Relaxed surfaces of CaPt2Al2 (I4/mmm)

Miller indices refer to the conventional cell with roughly a = 4.1 Å, c = 11.4 Å. A slab's termination, or an adsorbate's site, needn't be the most stable one. Unless it was free, the lattice is the bulk crystal's, which may come from another functional.

A (103) slab (12 Al, 6 Ca and 12 Pt atoms), relaxed in r2SCAN:
30
Lattice="4.073 0 0 -2.0365 8.315 0 0 0 30.2156" pbc="T T F"
Al 2.036 1.863 7.639
Pt 0 7.692 7.894
Ca 2.036 5.24 8.204
Pt 0 2.823 8.598
Al 0 0.349 8.875
Al 0 7.193 10.287
Pt 0 4.72 10.555
Ca 2.036 2.315 10.982
Pt 2.036 8.199 11.336
Al 2.036 5.715 11.647
Al 0 4.228 13.024
Pt 0 1.742 13.348
Ca 0 7.644 13.733
Pt 2.036 5.219 14.104
Al 2.036 2.739 14.414
Al 0 1.257 15.801
Pt 2.036 7.092 16.111
Ca 0 4.667 16.483
Pt 2.036 2.254 16.867
Al 0 8.083 17.192
Al 2.036 6.596 18.568
Pt 2.036 4.112 18.88
Ca 0 1.681 19.234
Pt 0 7.591 19.66
Al 0 5.118 19.929
Al 2.036 3.647 21.34
Pt 2.036 1.174 21.617
Ca 2.036 7.071 22.011
Pt 0 4.619 22.322
Al 0 2.134 22.576

A (001) slab (6 Al, 3 Ca and 6 Pt atoms), relaxed in r2SCAN with the first 7 atoms held:
15
Lattice="4.073 0 0 0 4.073 0 0 0 30.5805" pbc="T T F"
Pt 0 0 11.79
Ca 2.036 2.036 13.15
Pt 0 0 14.511
Al 2.036 0 15.97
Al 0 2.036 15.97
Pt 2.036 2.036 17.43
Ca 0 0 18.791
Ca 0 0 7.757
Pt 2.036 2.036 8.877
Al 2.036 0 10.336
Al 0 2.036 10.336
Pt 2.036 2.036 20.191
Al 2.036 0 21.651
Al 0 2.036 21.651
Pt 0 0 23.023

A (101) slab (16 Al, 8 Ca and 16 Pt atoms), relaxed in r2SCAN:
40
Lattice="4.073 0 0 0 11.9934 0 0 0 30.3437" pbc="T T F"
Ca 0 11.927 7.806
Al 2.036 2.739 8.56
Al 0 8.687 8.614
Pt 0 4.018 9.021
Pt 2.036 10.005 8.998
Pt 2.036 0.63 9.866
Pt 0 6.537 9.87
Al 2.036 7.902 10.349
Al 0 2.01 10.423
Ca 2.036 4.61 11.353
Ca 0 10.623 11.352
Al 2.036 1.26 12.309
Al 0 7.233 12.271
Pt 0 2.64 12.832
Pt 2.036 8.599 12.761
Pt 0 5.185 13.727
Pt 2.036 11.18 13.72
Al 0 0.559 14.222
Al 2.036 6.563 14.212
Ca 0 9.218 15.13
Ca 2.036 3.239 15.214
Al 0 5.894 16.132
Al 2.036 11.898 16.122
Pt 0 1.277 16.624
Pt 2.036 7.273 16.616
Pt 2.036 9.817 17.512
Pt 0 3.858 17.582
Al 0 11.198 18.035
Al 2.036 5.224 18.072
Ca 2.036 1.834 18.992
Ca 0 7.847 18.991
Al 2.036 10.447 19.92
Al 0 4.555 19.995
Pt 2.036 5.92 20.473
Pt 0 11.827 20.477
Pt 0 2.452 21.345
Pt 2.036 8.439 21.323
Al 2.036 3.77 21.73
Al 0 9.718 21.784
Ca 2.036 0.53 22.538

A (104) slab (18 Al, 9 Ca and 18 Pt atoms), relaxed in r2SCAN with the first 20 atoms held:
45
Lattice="4.073 0 0 0 19.8161 0 0 0 25.5354" pbc="T T F"
Al 2.036 1.468 11.029
Ca 0 6.422 11.029
Pt 2.036 8.87 10.988
Al 2.036 11.376 11.029
Pt 2.036 3.973 11.07
Pt 0 17.104 12.147
Al 0 9.701 12.188
Pt 0 12.207 12.229
Ca 2.036 14.655 12.188
Al 0 19.609 12.188
Ca 0 3.073 13.347
Pt 2.036 5.522 13.306
Al 2.036 8.027 13.347
Al 2.036 17.935 13.347
Pt 2.036 0.624 13.388
Al 0 6.353 14.507
Pt 0 8.858 14.547
Ca 2.036 11.307 14.507
Pt 0 13.755 14.466
Al 0 16.261 14.507
Pt 0 4.006 7.566
Al 0 6.443 7.722
Al 2.036 4.752 8.687
Ca 0 9.709 8.743
Pt 2.036 12.212 8.735
Pt 2.036 7.252 8.799
Al 2.036 14.704 8.842
Pt 0 0.621 9.905
Al 0 3.121 9.853
Al 0 13.02 9.854
Pt 0 15.51 9.934
Ca 2.036 17.976 9.883
Pt 2.036 2.229 15.596
Al 2.036 14.574 15.644
Ca 0 19.579 15.63
Al 2.036 4.71 15.689
Pt 2.036 17.078 15.703
Al 0 3.022 16.702
Pt 0 5.517 16.805
Ca 2.036 7.969 16.793
Pt 0 10.402 16.776
Al 0 12.877 16.827
Ca 0 16.021 17.769
Al 2.036 11.214 17.86
Pt 2.036 13.71 17.938

A (112) slab (12 Al, 6 Ca and 12 Pt atoms), relaxed in r2SCAN:
30
Lattice="5.7601 0 0 0 6.333 0 0 0 29.0823" pbc="T T F"
Pt 0 3.822 7.767
Ca 2.88 5.001 8.143
Al 1.398 1.896 8.17
Al 4.362 1.896 8.17
Pt 0 6.276 8.745
Pt 2.88 2.505 10.085
Al 1.437 0.551 10.712
Al 4.323 0.551 10.712
Ca 0 3.746 10.674
Pt 2.88 4.93 11.301
Pt 0 1.187 12.669
Ca 2.88 2.411 13.238
Al 1.44 5.559 13.255
Al 4.32 5.559 13.255
Pt 0 3.609 13.888
Pt 2.88 6.222 15.194
Ca 0 1.087 15.844
Al 1.44 4.272 15.828
Al 4.32 4.272 15.828
Pt 2.88 2.311 16.414
Pt 0 4.901 17.781
Al 1.443 2.947 18.37
Al 4.317 2.947 18.37
Ca 2.88 6.085 18.409
Pt 0 0.993 18.998
Pt 2.88 3.555 20.337
Al 1.482 1.602 20.913
Al 4.278 1.602 20.913
Ca 0 4.83 20.94
Pt 2.88 6.009 21.315

A (105) slab (24 Al, 12 Ca and 24 Pt atoms), relaxed in r2SCAN:
60
Lattice="4.073 0 0 0 23.2805 0 0 0 26.8614" pbc="T T F"
Ca 0 0.169 7.732
Pt 2.036 2.483 7.811
Pt 0 14.133 7.762
Al 2.036 4.962 8.144
Al 0 16.54 8.197
Al 0 3.197 9.008
Al 2.036 14.755 8.963
Pt 0 5.656 9.292
Pt 2.036 17.215 9.348
Ca 2.036 8.064 9.478
Ca 0 19.675 9.498
Pt 0 10.481 9.744
Pt 2.036 22.169 9.67
Al 0 12.982 9.927
Al 2.036 1.376 9.995
Al 2.036 11.214 10.923
Al 0 22.843 10.942
Pt 0 2.054 11.245
Pt 2.036 13.685 11.217
Ca 2.036 4.527 11.501
Ca 0 16.147 11.516
Pt 0 6.977 11.65
Pt 2.036 18.613 11.656
Al 2.036 21.075 11.928
Al 0 9.441 11.954
Al 2.036 7.67 12.946
Al 0 19.305 12.939
Pt 2.036 10.171 13.202
Pt 0 21.806 13.207
Ca 2.036 0.953 13.439
Ca 0 12.59 13.422
Pt 0 3.372 13.659
Pt 2.036 15.018 13.655
Al 0 5.873 13.915
Al 2.036 17.519 13.923
Al 2.036 4.103 14.908
Al 0 15.749 14.933
Pt 2.036 6.566 15.211
Pt 0 18.211 15.205
Ca 2.036 20.677 15.345
Ca 0 9.017 15.361
Pt 2.036 11.49 15.616
Pt 0 23.139 15.644
Al 0 2.33 15.938
Al 2.036 13.981 15.919
Al 2.036 0.561 16.934
Al 0 12.167 16.866
Pt 2.036 3.062 17.118
Pt 0 14.655 17.192
Ca 0 5.479 17.383
Ca 2.036 17.148 17.364
Pt 0 19.609 17.514
Pt 2.036 7.887 17.569
Al 2.036 10.346 17.853
Al 0 22.069 17.899
Al 0 8.582 18.717
Al 2.036 20.284 18.664
Pt 0 11.061 19.05
Ca 2.036 13.374 19.13
Pt 2.036 22.691 19.1

A (102) slab (28 Al, 14 Ca and 28 Pt atoms), relaxed in r2SCAN:
70
Lattice="4.073 0 0 0 27.8286 0 0 0 26.5771" pbc="T T F"
Al 0 24.306 7.639
Al 0 10.459 7.719
Ca 0 27.624 7.78
Pt 0 8.06 8.433
Pt 0 21.928 8.369
Pt 2.036 25.449 8.397
Pt 2.036 11.523 8.527
Al 2.036 23.069 9.136
Ca 2.036 5.747 9.21
Al 2.036 9.189 9.22
Ca 2.036 19.602 9.163
Al 2.036 2.312 9.257
Al 2.036 16.191 9.29
Pt 2.036 13.779 9.924
Pt 2.036 27.752 9.934
Pt 0 3.46 10.012
Pt 0 17.343 10.03
Al 0 14.957 10.736
Al 0 1.106 10.832
Al 0 21.946 10.819
Ca 0 25.45 10.841
Al 0 8.031 10.884
Ca 0 11.529 10.888
Pt 0 5.651 11.609
Pt 0 19.583 11.566
Pt 2.036 23.143 11.639
Pt 2.036 9.225 11.722
Al 2.036 13.797 12.422
Ca 2.036 17.303 12.429
Al 2.036 20.769 12.448
Ca 2.036 3.389 12.477
Al 2.036 6.841 12.494
Al 2.036 27.729 12.456
Pt 0 1.086 13.319
Pt 2.036 11.455 13.324
Pt 0 14.985 13.253
Pt 2.036 25.355 13.258
Al 0 5.671 14.129
Ca 0 9.137 14.148
Al 0 19.599 14.083
Ca 0 23.051 14.1
Al 0 26.54 14.121
Al 0 12.643 14.155
Pt 0 3.297 14.938
Pt 0 17.216 14.855
Pt 2.036 6.857 15.011
Pt 2.036 20.789 14.969
Ca 2.036 0.991 15.736
Ca 2.036 14.911 15.689
Al 2.036 18.41 15.693
Al 2.036 25.334 15.746
Al 2.036 4.494 15.758
Al 2.036 11.484 15.841
Pt 2.036 9.097 16.548
Pt 2.036 22.98 16.565
Pt 0 26.517 16.643
Pt 0 12.661 16.653
Al 0 10.249 17.287
Al 0 24.128 17.32
Al 0 3.371 17.441
Ca 0 6.838 17.414
Al 0 17.251 17.357
Ca 0 20.693 17.368
Pt 0 14.917 18.05
Pt 2.036 18.38 18.144
Pt 0 0.991 18.18
Pt 2.036 4.512 18.208
Ca 2.036 26.645 18.797
Al 2.036 2.135 18.938
Al 2.036 15.981 18.858
